Relaxed structures from a DFT study of these cases:
- Al on In's site with added H near the interface of amorphous Al2O3 on amorphous In3GaZn2O8
- Al on In's site near the interface of amorphous Al2O3 on amorphous In3GaZn2O8

They can include metastable forms and reference structures, such as a clean host or a free molecule. Learned potentials proposed many of the starting structures, and made any amorphous part.

A periodic cell (Al53Ga10In29O158Zn20, charge +2), relaxed in HSE06:
270
Lattice="11 0 0 0 11 0 0 0 26.1985" pbc="T T T"
O 0.31 10.052 0.214
O 7.513 9.461 0.26
In 8.255 3.52 0.373
O 5.54 7.168 0.625
In 2.584 3.781 0.651
Zn 6.883 0.222 0.788
Zn 3.575 0.374 0.774
O 9.236 5.169 1.037
Ga 5.739 5.289 1.05
In 3.478 7.482 1.1
O 1.323 7.714 1.147
In 9.373 9.104 1.053
O 5.984 3.221 1.156
O 3.868 5.237 1.44
In 0.094 6.027 1.401
Zn 0.072 2.473 1.592
O 9.205 2.275 1.71
O 3.274 9.697 1.751
O 3.31 2.075 1.94
Zn 1.339 9.701 1.936
O 1.057 4.016 2.297
O 9.466 7.513 2.401
O 5.85 0.179 2.451
O 0.888 0.835 2.536
O 8.857 10.524 2.557
Zn 8.465 5.76 2.71
In 5.354 2.182 2.8
O 6.525 5.668 2.786
O 3.931 7.302 3.168
Ga 10.345 0.146 3.409
Zn 4.111 5.214 3.431
Ga 2.337 1.576 3.478
Zn 8.886 2.773 3.514
O 0.587 6.548 3.638
O 0.248 9.488 3.627
In 4.271 9.495 3.573
O 7.174 2.041 3.958
O 9.446 4.542 4.042
Ga 10.22 7.781 4.091
In 7.268 10.747 4.095
O 4.722 3.554 4.247
O 6.147 8.981 4.186
O 3.499 0.381 4.313
In 0.663 4.487 4.331
Zn 2.334 7.15 4.304
In 6.413 6.95 4.54
O 10.083 1.517 4.563
O 1.788 2.615 4.913
O 2.674 5.316 4.882
O 8.533 7.178 4.989
O 2.927 8.77 5.238
Zn 1.168 9.564 5.374
In 6.343 2.961 5.631
O 8.779 10.219 5.593
O 6.859 5.062 5.819
O 6.314 0.534 5.912
O 10.826 8.169 5.898
Zn 4.315 0.563 6.041
In 8.973 5.063 6.045
In 3.186 3.873 6.182
O 5.14 7.047 6.204
O 0.106 4.908 6.317
In 9.253 1.076 6.402
Zn 1.194 1.653 6.565
O 4.583 2.417 6.673
O 8.135 2.946 6.772
In 8.856 8.439 6.768
O 1.186 10.718 6.889
Zn 0.393 6.645 7.042
In 3.875 8.328 7.1
Zn 5.815 5.681 7.359
O 10.599 2.094 7.541
O 9.338 6.499 7.633
O 4.407 10.338 7.672
O 2.196 2.857 7.784
In 6.524 10.823 7.841
O 1.808 7.819 7.881
O 7.233 8.871 8.008
O 4.277 4.735 8.173
Ga 1.015 9.53 8.247
O 8.487 0.463 8.344
In 4.12 2.616 8.736
In 8.093 2.513 8.824
O 10.304 9.225 8.915
O 6.109 1.713 8.956
In 0.458 3.096 9.107
Zn 8.659 5.659 9.229
O 6.614 5.914 9.168
O 4.375 8.005 9.209
O 9.403 3.905 9.66
Zn 2.387 7.591 9.832
In 6.632 8.02 9.788
O 1.973 9.733 9.841
In 4.1 10.104 9.878
In 9.469 0.005 10.133
O 3.477 1.117 10.07
In 4.794 5.394 10.16
O 10.98 1.371 10.309
O 1.909 3.837 10.4
Ga 10.304 8.081 10.421
O 8.689 7.205 10.462
Zn 1.652 0.527 10.643
O 4.731 3.393 10.737
O 0.701 6.949 10.667
O 6.074 9.914 10.659
O 8.103 1.582 10.851
Zn 6.069 1.769 10.947
O 3.361 6.503 11.269
Ga 3.086 2.83 11.578
O 6.223 6.783 11.604
O 9.996 9.556 11.572
In 9.264 2.875 11.928
In 1.444 5.337 11.886
Zn 8.196 6.3 12.144
O 3.769 9.336 12.15
O 2.171 1.372 12.328
O 10.854 4 12.399
Al 4.006 7.576 12.509
O 5.396 1.244 12.649
O 7.977 4.475 12.555
Zn 5.574 10.312 12.608
O 2.944 4.16 12.841
O 5.738 7.393 12.818
O 10.07 1.384 13.303
O 8.594 7.75 13.376
Ga 9.912 9.074 13.355
Ga 0.888 1.478 13.608
In 2.41 9.508 13.741
O 0.591 8.418 13.777
O 0.839 5.708 13.964
O 3.266 7.494 14.044
Al 10.943 4.236 14.135
Ga 5.896 2.096 14.165
O 5.701 3.921 14.24
Al 7.547 4.224 14.259
O 7.72 2.404 14.394
Zn 3.85 4.491 14.408
O 6.228 10.124 14.48
O 1.34 0.007 14.616
In 7.026 8.19 14.606
O 0.935 2.921 14.732
O 9.401 4.523 14.944
O 9.428 9.977 14.877
Al 0.723 7.098 14.959
In 9.148 1.088 15.211
O 7.274 5.755 15.315
O 5.218 1.466 15.809
O 10.143 7.245 15.819
O 3.013 9.354 15.756
O 4.001 5.735 15.941
Al 3.558 7.589 15.912
Al 8.963 5.924 15.979
O 5.54 7.61 15.965
Al 6.091 10.908 16.106
O 1.859 6.825 16.243
O 3.007 3.485 16.277
Al 9.714 8.951 16.325
Al 1.791 10.512 16.338
Al 5.731 5.79 16.406
Al 1.206 2.633 16.498
O 8.017 8.431 16.592
O 7.725 0.363 16.674
O 10.367 2.055 16.653
Al 2.342 5.143 16.736
O 2.024 1.14 16.907
Al 4.531 2.77 16.914
O 0.627 4.284 17.047
O 0.252 9.689 16.956
O 5.739 4.098 17.162
O 5.458 9.799 17.327
Al 9.749 3.51 17.457
O 8.85 5.079 17.507
Al 6.489 8.232 17.497
O 8.013 2.808 17.827
O 3.799 7.737 17.871
O 6.582 6.353 17.952
Al 7.234 4.378 18.12
O 2.551 10.241 18.213
Al 7.849 1.135 18.286
Al 4.06 9.396 18.338
O 4.203 1.973 18.425
O 2.518 5.279 18.478
Al 2.516 1.125 18.733
Al 0.793 9.592 18.7
O 1.391 2.557 18.838
Al 2.671 6.943 18.975
Al 1.085 4.35 19.13
O 6.433 0.545 19.16
O 10.151 3.454 19.219
O 1.286 7.974 19.177
O 6.765 8.509 19.236
O 9.293 0.827 19.295
O 10.11 9.062 19.278
O 10.991 5.722 19.452
O 0.749 0.184 19.577
Al 10.846 1.816 19.561
Al 7.166 6.774 19.688
O 7.459 4.72 19.861
Al 10.62 7.411 19.919
Al 5.055 1.52 19.962
Al 9.39 5.018 19.984
O 8.878 6.784 20.02
O 4.49 9.364 20.127
Al 6.337 9.974 20.297
Al 9.44 10.334 20.259
O 3.328 0.879 20.395
O 3.395 6.774 20.565
O 1.801 4.31 20.922
O 5.888 6.38 20.87
O 5.868 2.831 20.959
O 7.933 10.197 21.062
O 0.399 1.889 21.292
Al 6.081 4.63 21.335
Al 4.788 7.764 21.299
O 5.535 0.366 21.39
Al 0.906 0.176 21.483
Al 3.756 10.479 21.485
O 0.107 7.414 21.628
O 2.038 9.823 21.554
O 9.793 4.629 21.655
Al 2.904 5.497 21.668
O 10.361 10.398 21.742
O 6.126 8.793 21.952
Al 1.329 3.087 22.101
O 4.32 4.57 22.229
Al 6.462 1.687 22.298
Al 1.654 8.15 22.393
Al 0.071 5.751 22.541
O 3.584 8.279 22.578
O 8.12 2.286 22.699
Al 7.511 9.574 22.654
O 7.135 4.846 22.834
O 1.846 6.309 22.818
O 2.714 2.401 23.022
Al 8.768 4.079 22.988
O 0.609 4.05 23.338
O 3.938 10.913 23.295
O 0.965 0.4 23.442
Al 10.397 9.987 23.438
Al 4.098 3.381 23.523
O 8.925 8.893 23.478
O 6.997 0.083 23.572
O 5.54 2.369 23.693
O 9.783 5.881 23.785
Al 2.6 0.841 23.883
O 0.692 8.794 23.862
O 4.965 6.453 24.089
Al 6.503 5.762 24.233
Al 4.095 7.917 24.208
Al 8.476 1.466 24.255
Al 5.369 10.813 24.344
Al 9.203 7.373 24.42
O 9.781 0.304 24.574
O 9.305 3.355 24.605
O 7.508 7.11 24.844
O 5.34 9.106 24.811
Al 0.039 3.83 24.961
O 3.984 3.392 25.308
Al 0.482 0.591 25.358
O 2.778 8.054 25.354
O 2.301 0.6 25.559
Al 5.661 2.593 25.596
O 6.565 4.614 25.583
Al 0.976 8.399 25.619
O 7.421 1.789 25.66
O 5.154 0.765 25.837
O 0.413 2.312 25.846
O 10.22 7.76 25.805
Al 6.497 8.207 25.81
O 0.993 4.915 25.983

A periodic cell (Al53Ga10In29O158Zn20, charge +1, net moment 1 μB), relaxed in HSE06:
270
Lattice="11 0 0 0 11 0 0 0 26.1985" pbc="T T T"
O 7.525 9.464 0.241
O 0.321 10.053 0.204
In 8.25 3.519 0.382
O 5.532 7.166 0.623
In 2.574 3.748 0.665
Zn 6.93 0.227 0.815
Zn 3.591 0.349 0.777
O 9.236 5.162 1.037
Ga 5.728 5.279 1.055
In 3.465 7.465 1.103
O 1.314 7.71 1.143
In 9.378 9.103 1.054
O 5.975 3.195 1.153
O 3.857 5.218 1.435
In 0.09 6.014 1.4
Zn 0.053 2.415 1.616
O 9.18 2.262 1.714
O 3.259 9.68 1.754
O 3.287 2.04 1.942
Zn 1.322 9.712 1.949
O 1.044 3.967 2.29
O 5.853 0.158 2.439
O 9.446 7.498 2.375
O 8.833 10.523 2.542
O 0.861 0.792 2.583
Zn 8.458 5.738 2.723
In 5.337 2.151 2.799
O 6.519 5.652 2.766
O 3.902 7.271 3.164
Zn 4.074 5.174 3.437
Ga 10.298 0.096 3.477
Ga 2.329 1.543 3.502
Zn 8.849 2.726 3.53
O 0.549 6.498 3.602
O 0.214 9.443 3.62
In 4.225 9.456 3.592
O 7.139 1.991 3.987
O 9.417 4.499 4.042
Ga 10.189 7.738 4.071
In 7.227 10.721 4.131
O 4.708 3.525 4.225
O 6.104 8.959 4.206
O 3.539 0.374 4.308
In 0.623 4.437 4.322
Zn 2.292 7.103 4.292
In 6.37 6.914 4.532
O 10.045 1.5 4.596
O 1.75 2.573 4.928
O 2.621 5.264 4.854
O 8.498 7.126 4.94
O 2.844 8.74 5.207
Zn 1.092 9.521 5.397
O 8.825 10.181 5.508
In 6.295 2.926 5.654
O 6.823 5.036 5.78
O 10.78 8.096 5.877
O 6.37 0.508 6.03
Zn 4.349 0.519 6.058
In 8.937 4.997 6.059
O 4.991 6.944 6.11
In 3.104 3.868 6.225
O 0.082 4.867 6.31
In 9.162 1.03 6.424
Zn 1.099 1.631 6.581
O 4.516 2.394 6.652
In 8.812 8.389 6.713
O 8.098 2.952 6.772
O 1.029 10.689 6.891
Zn 0.33 6.596 7.074
In 3.797 8.265 7.065
Zn 5.737 5.636 7.296
O 10.504 2.099 7.559
O 9.298 6.441 7.638
O 4.314 10.266 7.599
O 2.122 2.813 7.803
O 7.136 8.729 7.822
O 1.71 7.799 7.887
In 6.456 10.727 8.006
O 4.159 4.718 8.102
Ga 0.902 9.502 8.258
O 8.435 0.432 8.37
In 4.075 2.597 8.726
In 8.066 2.503 8.828
O 10.188 9.2 8.925
O 6.081 1.796 8.959
In 0.397 3.098 9.122
O 6.533 5.818 9.075
O 4.289 7.902 9.134
Zn 8.562 5.635 9.243
O 9.353 3.902 9.691
In 6.524 7.938 9.657
O 1.879 9.711 9.831
In 4.013 10.042 9.816
Zn 2.249 7.601 9.867
O 3.462 1.054 9.988
In 4.637 5.451 10.085
O 6.093 9.994 10.118
In 9.422 0.013 10.173
O 10.962 1.349 10.299
O 1.823 3.922 10.394
Ga 10.126 8.052 10.421
O 8.488 7.205 10.47
Zn 1.659 0.552 10.608
O 4.618 3.428 10.712
O 0.532 6.941 10.662
O 8.073 1.595 10.882
Zn 5.991 1.757 10.919
O 3.232 6.572 11.264
O 5.828 6.822 11.497
Ga 2.991 2.954 11.578
O 9.9 9.522 11.594
In 9.207 2.932 11.944
In 1.381 5.426 11.913
O 3.776 9.363 11.996
Zn 7.806 6.42 12.177
O 2.161 1.451 12.274
O 10.847 3.977 12.425
Al 4.365 7.593 12.353
O 5.42 1.212 12.649
O 7.936 4.551 12.591
Zn 5.48 10.323 12.779
O 2.888 4.243 12.864
O 5.94 8.408 12.944
O 10.079 1.387 13.319
Ga 9.921 9 13.361
O 8.626 7.663 13.481
Ga 0.909 1.452 13.591
In 2.463 9.355 13.638
O 0.613 8.358 13.78
O 3.553 7.463 13.919
O 0.807 5.688 14.008
Ga 5.919 2.055 14.184
O 5.708 3.888 14.234
Al 10.957 4.189 14.159
Al 7.544 4.218 14.282
Zn 3.934 4.621 14.316
O 7.738 2.402 14.395
O 1.431 10.937 14.504
O 6.322 10.373 14.631
O 0.958 2.877 14.749
In 7.146 8.448 14.699
O 9.431 9.938 14.883
O 9.427 4.47 15.01
Al 0.699 7.072 14.996
In 9.173 1.091 15.218
O 7.294 5.702 15.367
O 3.072 9.319 15.672
Al 3.67 7.591 15.82
O 5.254 1.547 15.878
O 4.078 5.747 15.925
O 10.162 7.242 15.889
Al 8.98 5.91 15.983
O 5.631 7.652 15.986
O 1.948 6.842 16.169
Al 1.858 10.496 16.239
Al 6.133 0.03 16.257
O 3.013 3.509 16.315
Al 5.79 5.831 16.433
Al 9.762 8.962 16.366
Al 1.251 2.637 16.521
O 7.802 0.412 16.748
O 10.398 2.051 16.688
Al 2.388 5.164 16.707
O 8.069 8.501 16.682
O 2.064 1.115 16.854
Al 4.549 2.844 16.939
O 0.321 9.695 16.915
O 0.64 4.312 17.031
O 5.76 4.148 17.22
Al 9.792 3.548 17.43
O 5.494 9.834 17.386
O 8.894 5.121 17.549
Al 6.523 8.259 17.535
O 8.055 2.858 17.85
O 3.856 7.737 17.865
O 6.631 6.387 17.986
Al 7.272 4.421 18.142
O 2.604 10.241 18.181
Al 7.911 1.196 18.334
O 4.226 1.996 18.428
Al 4.093 9.388 18.354
O 2.538 5.303 18.454
Al 2.554 1.117 18.693
Al 0.851 9.613 18.659
O 1.433 2.564 18.769
Al 2.713 6.958 18.959
Al 1.103 4.366 19.093
O 6.474 0.591 19.17
O 10.215 3.481 19.205
O 1.329 7.996 19.156
O 10.152 9.09 19.24
O 9.34 0.857 19.332
O 6.794 8.531 19.274
O 0.032 5.751 19.447
O 0.806 0.199 19.543
Al 10.898 1.832 19.527
Al 7.204 6.799 19.716
O 7.496 4.748 19.886
Al 10.661 7.439 19.904
Al 5.077 1.548 19.961
Al 9.43 5.044 19.966
O 8.919 6.815 20.029
O 4.514 9.374 20.142
Al 6.363 10.001 20.307
Al 9.471 10.339 20.25
O 3.352 0.889 20.381
O 3.425 6.782 20.556
O 1.829 4.309 20.899
O 5.919 6.401 20.893
O 5.892 2.852 20.965
O 7.965 10.214 21.065
O 0.447 1.896 21.26
Al 6.109 4.648 21.345
Al 4.811 7.78 21.307
O 5.557 0.388 21.387
Al 0.947 0.185 21.456
O 2.075 9.831 21.549
Al 3.784 10.504 21.478
O 9.821 4.641 21.64
O 0.139 7.437 21.616
Al 2.923 5.502 21.651
O 10.407 10.396 21.72
O 6.143 8.818 21.967
Al 1.353 3.098 22.09
O 4.337 4.58 22.226
Al 6.481 1.705 22.306
Al 1.682 8.157 22.392
Al 0.086 5.763 22.527
O 3.599 8.264 22.588
O 8.142 2.3 22.697
Al 7.534 9.592 22.657
O 7.157 4.856 22.846
O 1.859 6.303 22.803
O 2.735 2.412 23.015
Al 8.799 4.103 22.987
O 0.615 4.045 23.334
O 3.961 10.921 23.288
O 0.989 0.411 23.427
Al 10.427 9.997 23.421
Al 4.112 3.398 23.529
O 8.951 8.904 23.465
O 7.008 0.092 23.57
O 5.557 2.388 23.695
O 9.784 5.894 23.761
Al 2.622 0.85 23.878
O 0.717 8.803 23.857
O 4.973 6.438 24.099
Al 6.517 5.761 24.248
Al 4.104 7.902 24.219
Al 8.503 1.489 24.256
Al 5.386 10.803 24.346
Al 9.209 7.384 24.41
O 9.803 0.315 24.553
O 9.322 3.36 24.606
O 7.516 7.119 24.841
O 5.343 9.098 24.813
Al 0.059 3.815 24.965
O 3.984 3.381 25.312
Al 0.503 0.585 25.351
O 2.78 8.04 25.354
O 2.321 0.595 25.551
Al 5.66 2.573 25.602
O 6.573 4.62 25.599
Al 0.981 8.4 25.62
O 7.435 1.788 25.655
O 5.163 0.755 25.833
O 10.226 7.768 25.79
Al 6.5 8.206 25.819
O 0.424 2.299 25.858
O 1 4.907 25.983

A periodic cell (Al53Ga10In29O158Zn20), relaxed in HSE06:
270
Lattice="11 0 0 0 11 0 0 0 26.1985" pbc="T T T"
O 7.538 9.467 0.246
O 0.329 10.059 0.207
In 8.249 3.522 0.392
O 5.537 7.184 0.616
In 2.585 3.758 0.661
Zn 6.923 0.221 0.816
Zn 3.588 0.346 0.771
O 9.239 5.169 1.038
O 5.988 3.192 1.138
Ga 5.744 5.301 1.053
In 3.469 7.472 1.103
O 1.313 7.708 1.14
In 9.38 9.092 1.086
O 3.871 5.228 1.421
In 0.099 6.008 1.417
Zn 0.06 2.42 1.615
O 9.188 2.266 1.718
O 3.263 9.682 1.756
O 3.292 2.039 1.922
Zn 1.326 9.714 1.958
O 1.048 3.984 2.279
O 5.856 0.133 2.444
O 9.454 7.493 2.41
O 0.864 0.803 2.585
O 8.85 10.505 2.583
Zn 8.463 5.732 2.734
In 5.358 2.133 2.779
O 6.523 5.673 2.766
O 3.911 7.275 3.157
Zn 4.128 5.182 3.43
Ga 10.319 0.099 3.504
Ga 2.346 1.552 3.492
Zn 8.873 2.717 3.549
O 0.563 6.504 3.614
O 0.237 9.447 3.638
In 4.253 9.457 3.593
O 7.159 1.972 3.964
O 9.433 4.501 4.043
Ga 10.195 7.736 4.119
O 4.737 3.513 4.177
O 6.123 8.946 4.225
In 7.249 10.715 4.178
O 3.526 0.364 4.306
In 0.642 4.441 4.322
Zn 2.308 7.106 4.293
O 10.025 1.481 4.627
In 6.418 6.912 4.602
O 2.663 5.273 4.842
O 1.765 2.59 4.903
O 8.53 7.149 5.008
O 2.912 8.711 5.226
Zn 1.157 9.503 5.397
In 6.301 2.915 5.622
O 8.798 10.193 5.621
O 6.845 5.021 5.723
O 10.821 8.108 5.9
O 6.335 0.529 6.015
Zn 4.32 0.55 6.067
In 8.954 4.996 6.076
In 3.086 3.919 6.261
O 0.108 4.881 6.3
O 5.121 6.929 6.257
In 9.144 1.072 6.507
Zn 1.151 1.607 6.548
O 4.509 2.446 6.634
O 8.094 2.971 6.778
In 8.863 8.42 6.843
O 1.127 10.67 6.884
Zn 0.362 6.596 7.092
In 3.856 8.26 7.106
Zn 5.823 5.499 7.357
O 10.586 2.078 7.501
O 4.312 10.292 7.597
O 9.332 6.433 7.658
O 2.113 2.839 7.781
O 1.76 7.778 7.901
O 7.148 8.75 7.964
In 6.435 10.773 8.013
O 4.124 4.76 8.141
Ga 0.899 9.474 8.233
O 8.349 0.577 8.42
In 4.005 2.582 8.729
O 10.148 9.149 8.795
In 7.748 2.812 8.873
O 5.943 1.736 8.956
O 6.771 4.884 8.982
In 0.351 3.064 9.116
O 4.354 7.997 9.169
Zn 8.599 5.618 9.262
O 9.41 3.87 9.718
In 6.482 8.127 9.84
O 1.806 9.68 9.836
In 3.951 10.086 9.829
Zn 2.243 7.593 9.9
O 3.305 1.05 9.955
In 4.681 5.314 10.124
In 9.259 0.13 10.21
O 6.052 10.155 10.195
O 10.877 1.35 10.329
Ga 10.071 8.073 10.346
O 1.788 3.883 10.385
O 8.409 7.22 10.421
Zn 1.541 0.498 10.624
O 0.466 6.953 10.643
O 4.56 3.322 10.739
Zn 5.915 1.677 10.944
O 7.947 1.712 10.906
O 3.211 6.541 11.242
O 5.795 6.649 11.259
O 9.804 9.541 11.523
Ga 2.918 2.897 11.578
In 9.202 3.004 11.884
In 1.379 5.427 11.887
O 3.714 9.32 11.925
Zn 7.714 6.45 12.166
O 2.096 1.401 12.272
Al 4.45 7.597 12.296
O 10.847 3.994 12.43
O 7.931 4.588 12.612
O 5.325 1.181 12.69
O 5.975 8.464 12.84
Zn 5.505 10.302 12.785
O 2.853 4.205 12.852
O 10.037 1.413 13.305
Ga 9.892 8.99 13.305
O 8.612 7.652 13.471
Ga 0.861 1.43 13.597
In 2.464 9.328 13.586
O 0.594 8.349 13.726
O 3.601 7.439 13.874
O 0.82 5.678 14.008
Ga 5.894 2.021 14.201
O 5.683 3.868 14.22
Al 10.954 4.188 14.161
Al 7.513 4.206 14.281
Zn 3.938 4.653 14.251
O 7.704 2.406 14.431
O 1.411 10.908 14.481
In 7.056 8.493 14.604
O 0.942 2.861 14.75
O 6.386 10.472 14.67
O 9.45 9.953 14.832
O 9.437 4.463 15.043
Al 0.69 7.077 14.965
In 9.148 1.091 15.206
O 7.274 5.675 15.375
O 3.06 9.304 15.635
Al 3.671 7.582 15.765
O 5.258 1.565 15.925
O 4.068 5.735 15.899
O 10.162 7.245 15.867
Al 8.96 5.93 15.967
O 5.616 7.653 15.969
O 1.947 6.849 16.137
Al 1.843 10.483 16.201
Al 6.165 0.061 16.293
O 2.99 3.503 16.333
Al 9.744 8.967 16.303
Al 5.774 5.836 16.425
Al 1.244 2.631 16.52
O 8.056 8.497 16.617
O 10.388 2.051 16.693
Al 2.382 5.17 16.681
O 7.839 0.411 16.788
O 2.047 1.097 16.841
Al 4.533 2.86 16.949
O 0.305 9.688 16.895
O 0.631 4.317 17.029
O 5.736 4.167 17.241
Al 9.789 3.574 17.391
O 5.497 9.841 17.383
Al 6.532 8.27 17.498
O 8.892 5.151 17.551
O 8.049 2.884 17.841
O 3.855 7.734 17.857
O 6.629 6.401 17.976
Al 7.267 4.445 18.129
O 2.603 10.233 18.173
Al 7.921 1.228 18.346
Al 4.092 9.382 18.335
O 4.208 2.005 18.438
O 2.528 5.313 18.434
Al 0.841 9.615 18.634
Al 2.543 1.109 18.677
O 1.431 2.567 18.754
Al 2.706 6.964 18.943
Al 1.091 4.374 19.061
O 1.322 8.001 19.146
O 6.473 0.614 19.166
O 10.214 3.497 19.184
O 6.803 8.548 19.25
O 10.151 9.102 19.245
O 9.338 0.883 19.354
O 0.032 5.762 19.446
O 0.804 0.204 19.525
Al 10.897 1.848 19.508
Al 7.202 6.818 19.699
O 7.489 4.757 19.88
Al 9.427 5.053 19.945
Al 10.658 7.45 19.896
Al 5.066 1.556 19.958
O 8.916 6.824 20.024
O 4.516 9.377 20.132
Al 9.472 10.353 20.246
Al 6.364 10.011 20.285
O 3.338 0.889 20.383
O 3.418 6.79 20.545
O 1.828 4.314 20.886
O 5.918 6.412 20.88
O 5.888 2.858 20.965
O 7.963 10.224 21.056
O 0.452 1.902 21.245
Al 6.116 4.658 21.329
Al 4.807 7.788 21.293
Al 0.953 0.19 21.431
O 5.553 0.392 21.378
O 2.073 9.831 21.545
Al 3.783 10.504 21.468
O 9.815 4.652 21.628
Al 2.92 5.507 21.635
O 0.136 7.447 21.612
O 10.41 10.409 21.714
O 6.144 8.821 21.957
Al 1.353 3.106 22.076
O 4.337 4.59 22.218
Al 6.484 1.706 22.3
Al 1.68 8.161 22.385
Al 0.082 5.771 22.512
O 3.6 8.266 22.583
Al 7.534 9.598 22.645
O 8.143 2.309 22.693
O 7.156 4.865 22.84
O 1.856 6.306 22.792
O 2.735 2.421 23.01
Al 8.8 4.114 22.979
O 0.608 4.047 23.322
O 3.959 10.926 23.281
O 0.989 0.415 23.421
Al 10.435 10.012 23.413
Al 4.116 3.405 23.519
O 8.954 8.919 23.455
O 7.005 0.098 23.557
O 5.558 2.389 23.689
O 9.786 5.907 23.752
Al 2.62 0.857 23.867
O 0.715 8.806 23.856
O 4.973 6.443 24.102
Al 6.521 5.772 24.243
Al 4.105 7.908 24.215
Al 8.516 1.509 24.255
Al 5.386 10.81 24.335
Al 9.214 7.4 24.404
O 9.807 0.325 24.55
O 9.323 3.369 24.601
O 7.518 7.135 24.827
O 5.347 9.107 24.806
Al 0.062 3.82 24.959
O 3.991 3.386 25.303
Al 0.506 0.589 25.351
O 2.782 8.05 25.352
O 2.325 0.602 25.541
O 7.44 1.791 25.648
Al 5.664 2.572 25.595
O 6.587 4.641 25.601
Al 0.978 8.407 25.622
O 5.167 0.755 25.828
O 10.218 7.782 25.793
Al 6.506 8.219 25.812
O 0.424 2.303 25.853
O 1.005 4.912 25.975
